Relaxed crystal structures

ZrNiBC (P4/nmm), relaxed in r2SCAN:
{"group": "P4/nmm", "origin": 2, "cell": {"a": 3.381, "c": 7.459}, "sites": [["Zr", "2c", 0.25, 0.25, 0.3416], ["Ni", "2a", 0.75, 0.25, 0], ["B", "2c", 0.25, 0.25, 0.8416], ["C", "2c", 0.25, 0.25, 0.6373]]}

Zr3NiGe3 (C2/m), relaxed in r2SCAN:
{"group": "C2/m", "cell": {"a": 9.988, "b": 3.919, "c": 13.244, "beta": 109.87}, "sites": [["Zr", "4i", 0.0212, 0, 0.3799], ["Zr", "4i", 0.1027, 0, 0.9198], ["Zr", "4i", 0.243, 0, 0.229], ["Ni", "4i", 0.2635, 0, 0.6093], ["Ge", "4i", 0.3566, 0, 0.458], ["Ge", "4i", 0.3769, 0, 0.9245], ["Ge", "4i", 0.4749, 0, 0.7639]]}

Zr2Be2In (P4/mbm), relaxed in r2SCAN:
{"group": "P4/mbm", "cell": {"a": 6.501, "c": 3.958}, "sites": [["Zr", "4g", 0.1672, 0.6672, 0], ["Be", "4h", 0.3813, 0.8813, 0.5], ["In", "2b", 0, 0, 0.5]]}

Zr2Be2In (P-3m1), relaxed in r2SCAN:
{"group": "P-3m1", "cell": {"a": 3.2, "c": 10.296}, "sites": [["In", "1a", 0, 0, 0], ["Zr", "2d", "1/3", "2/3", 0.252], ["Be", "2d", "1/3", "2/3", 0.5555]]}

Zr5CSb3 (P63/mcm), relaxed in r2SCAN:
{"group": "P6_3/mcm", "cell": {"a": 8.406, "c": 5.871}, "sites": [["Zr", "4d", "1/3", "2/3", 0], ["Zr", "6g", 0.2202, 0, 0.25], ["C", "2b", 0, 0, 0], ["Sb", "6g", 0.5958, 0, 0.25]]}
